Relaxed structures from a DFT study of the aqueous cleavage of the Si-O bond of SiF3-OSiH3 (a cluster model of SiO2) by H2PO4⁻; 3 further explicit waters

They can include metastable forms and fragments. Learned potentials proposed many of the starting structures.

The reactants' complex (3 F, 11 H, 8 O, 1 P and 2 Si atoms, charge -1, singlet), relaxed in B3LYP-D4 in a continuum of water:
25
pbc="F F F"
F -3.077 0.081 -3.011
Si -1.716 0.073 -2.177
F -1.089 1.503 -2.447
F -2.207 -0.023 -0.673
O -0.849 -1.145 -2.691
Si 0.637 -1.882 -2.858
O 0.592 0.07 -0.577
P 1.371 1.386 -0.075
O 0.207 2.411 0.339
O 2.186 1.026 1.146
O 2.074 1.976 -1.253
O 0.828 0.015 3.185
O -1.259 1.618 2.437
O -0.094 -1.704 1.278
H 0.965 -2.623 -1.625
H 0.476 -2.829 -3.983
H 1.667 -0.878 -3.188
H -0.355 2.115 1.113
H 1.437 0.412 2.496
H 1.337 -0.078 4.003
H 0.171 -1.233 2.103
H -0.601 1.014 2.857
H -1.978 1.039 2.14
H 0.34 -0.581 0.144
H -1.061 -1.763 1.317

The products' complex (3 F, 11 H, 8 O, 1 P and 2 Si atoms, charge -1, singlet), relaxed in B3LYP-D4 in a continuum of water:
25
pbc="F F F"
F 1.601 -0.951 2.643
Si 0.931 0.425 1.957
F 2.086 1.338 2.665
F 0.285 1.878 1.289
O -0.919 1.938 -1.091
Si 0.045 2.545 -2.301
O 1.199 -0.121 0.389
P 1.576 -1.413 -0.418
O 0.879 -1.206 -1.811
O 0.871 -2.634 0.29
O 3.026 -1.647 -0.566
O -1.642 -0.717 -1.446
O -0.534 0.08 2.679
O -1.561 -1.983 1.086
H -0.005 4.029 -2.32
H -0.498 2.014 -3.571
H 1.451 2.113 -2.118
H -1.776 -1.127 -0.565
H -0.082 -2.483 0.578
H -0.53 1.925 -0.186
H -1.546 0.247 -1.274
H -1.365 -1.334 1.799
H -0.128 -1.04 -1.742
H -1.207 0.768 2.564
H -2.157 -2.645 1.47

An intermediate (3 F, 11 H, 8 O, 1 P and 2 Si atoms, charge -1, singlet), relaxed in B3LYP-D4 in a continuum of water:
25
pbc="F F F"
F 0.404 -1.247 -1.866
Si -0.802 -0.717 -0.791
F -1.791 -0.201 -2.043
F -1.559 -2.229 -0.793
O 0.12 -1.178 0.624
Si 0.466 -2.674 1.221
O -0.109 0.916 -0.749
P 0.72 1.862 0.137
O 1.052 1.058 1.462
O 2.084 2.127 -0.609
O 0.057 3.16 0.44
O -2.606 2.448 0.57
O -2.19 -0.113 0.38
O 2.886 -0.109 -1.713
H -0.716 -3.294 1.871
H 0.975 -3.587 0.169
H 1.522 -2.486 2.246
H -1.698 2.839 0.517
H 2.473 1.286 -1.021
H -2.08 -0.412 1.298
H -3.085 2.805 -0.195
H 0.777 0.096 1.326
H -2.368 0.89 0.421
H 3.436 -0.648 -1.123
H 2.032 -0.591 -1.781

An intermediate (3 F, 11 H, 8 O, 1 P and 2 Si atoms, charge -1, singlet), relaxed in B3LYP-D4 in a continuum of water:
25
pbc="F F F"
F 1.904 0.444 1.479
Si 0.305 0.042 1.883
F -1.334 -0.26 2.328
F 0.554 0.647 3.376
O 0.569 -1.545 1.554
Si -0.316 -2.938 1.539
O -0.216 1.091 0.663
P -1.486 1.227 -0.244
O -1.364 2.378 -1.168
O -1.718 -0.161 -0.917
O -2.738 1.427 0.705
O 0.309 -1.291 -1.936
O 2.314 0.379 -1.303
O 1.154 2.687 -2.268
H -1.495 -2.819 0.65
H -0.764 -3.287 2.909
H 0.576 -4.006 1.031
H -2.71 0.817 1.471
H -0.897 -0.611 -1.368
H 0.265 -1.342 -2.903
H 1.09 -0.699 -1.732
H 2.261 0.433 -0.329
H 1.951 1.24 -1.625
H 0.246 2.645 -1.885
H 1.54 3.501 -1.911

An intermediate (3 F, 11 H, 8 O, 1 P and 2 Si atoms, charge -1, singlet), relaxed in B3LYP-D4 in a continuum of water:
25
pbc="F F F"
F -1.502 -2.351 -0.873
Si -0.881 -0.768 -0.853
F -1.695 -0.374 -2.286
F 0.469 -1.259 -1.827
O 0.103 -1.178 0.597
Si 0.21 -2.62 1.38
O -0.187 0.922 -0.856
P 0.758 1.773 -0.029
O 1.336 0.902 1.126
O 1.913 2.336 -0.902
O 0.049 3.023 0.546
O -2.188 2.178 1.376
O -2.196 -0.16 0.131
O 2.577 0.366 -2.416
H -1.093 -3.041 1.953
H 0.727 -3.702 0.507
H 1.17 -2.422 2.497
H -0.882 2.763 0.95
H 2.286 1.605 -1.524
H -2.697 -0.862 0.567
H -2.195 2.016 2.332
H 0.901 -0.05 1.049
H -2.225 1.267 0.944
H 1.848 -0.274 -2.236
H 3.392 -0.09 -2.154

An intermediate (3 F, 11 H, 8 O, 1 P and 2 Si atoms, charge -1, singlet), relaxed in B3LYP-D4 in a continuum of water:
25
pbc="F F F"
F -0.991 -2.094 0.605
Si 0.243 -0.955 0.709
F 0.424 -1.279 2.362
F 1.389 -2.126 0.247
O -1.108 0.304 1.26
Si -1.488 0.702 2.857
O -0.096 -0.493 -0.96
P 0.231 0.593 -2.009
O 1.187 1.63 -1.3
O -0.973 1.25 -2.591
O 1.052 -0.105 -3.161
O -2.719 1.229 -0.496
O 1.455 0.298 0.804
O 2.758 -1.778 -2.094
H -2.521 1.756 2.748
H -2.035 -0.469 3.573
H -0.282 1.227 3.524
H -2.193 1.278 -1.336
H 1.432 1.262 -0.371
H -3.435 0.6 -0.675
H -1.756 0.646 0.532
H 1.713 0.567 1.695
H 1.764 -0.735 -2.81
H 3.613 -1.367 -1.89
H 2.335 -1.939 -1.222

An intermediate (3 F, 11 H, 8 O, 1 P and 2 Si atoms, charge -1, singlet), relaxed in B3LYP-D4 in a continuum of water:
25
pbc="F F F"
F -3.452 -0.067 -2.449
Si -2.032 0.005 -1.587
F -2.429 -1.301 -0.713
F -2.396 1.472 -1.01
O -1.067 -0.168 -2.874
Si 0.424 -0.359 -3.545
O -0.506 0.07 -0.402
P 0.574 1.309 -0.141
O -0.109 2.142 1.026
O 1.834 0.65 0.334
O 0.584 2.135 -1.375
O 1.75 -0.821 2.536
O -0.153 0.941 3.383
O -0.081 -2.015 0.95
H 0.805 0.879 -4.261
H 1.44 -0.7 -2.525
H 0.323 -1.472 -4.519
H -0.119 1.697 1.931
H 1.936 -0.254 1.737
H 2.603 -1.133 2.874
H 0.587 -1.759 1.635
H 0.58 0.287 3.284
H 0.12 1.529 4.103
H -0.335 -0.798 0.166
H -0.879 -2.267 1.441
